Relaxed surfaces of Li5Al2Cu2 (P-3m1)

Miller indices refer to the conventional cell with roughly a = 4.2 Å, c = 7.9 Å. A slab's termination, or an adsorbate's site, needn't be the most stable one. Unless it was free, the lattice is the bulk crystal's, which may come from another functional.

A (0001) slab (4 Al, 4 Cu and 10 Li atoms), relaxed in r2SCAN with the first 8 atoms held:
18
Lattice="4.2786 0 0 -2.1393 3.7054 0 0 0 29.3169" pbc="T T F"
Li 2.139 1.235 11.5
Al 0 0 12.543
Cu 0 2.47 13.242
Li 2.139 1.235 14.138
Li 0 0 15.179
Li 0 2.47 16.221
Cu 2.139 1.235 17.116
Al 0 0 17.815
Li 0 0 6.955
Li 0 2.47 8.265
Cu 2.139 1.235 8.99
Al 0 0 9.663
Li 0 2.47 10.774
Li 0 2.47 18.781
Li 2.139 1.235 19.627
Al 0 0 20.75
Cu 0 2.47 21.15
Li 2.139 1.235 22.295

A (0001) slab (8 Al, 8 Cu and 20 Li atoms), relaxed in r2SCAN:
36
Lattice="4.2786 0 0 0 7.4107 0 0 0 30.3586" pbc="T T F"
Li 0 0.154 6.982
Li 0 2.703 8.056
Li 2.139 6.012 8.166
Cu 2.139 1.183 8.907
Cu 0 4.968 9.237
Al 0 0.032 9.624
Al 2.139 3.657 9.617
Li 0 2.48 10.722
Li 2.139 6.153 10.742
Li 2.139 1.228 11.415
Li 0 4.93 11.622
Al 0 0.018 12.541
Al 2.139 3.673 12.524
Cu 0 2.476 13.239
Cu 2.139 6.162 13.221
Li 2.139 1.215 14.093
Li 0 4.955 14.19
Li 0 0.049 15.203
Li 2.139 3.656 15.155
Li 2.139 6.161 16.169
Li 0 2.49 16.265
Cu 2.139 1.229 17.12
Cu 0 4.955 17.138
Al 0 0.032 17.834
Al 2.139 3.687 17.818
Li 2.139 6.186 18.736
Li 0 2.477 18.943
Li 2.139 1.225 19.637
Li 0 4.963 19.617
Al 0 0.048 20.741
Al 2.139 3.673 20.734
Cu 2.139 6.148 21.121
Cu 0 2.522 21.452
Li 0 5.104 22.192
Li 2.139 1.003 22.302
Li 2.139 3.551 23.376
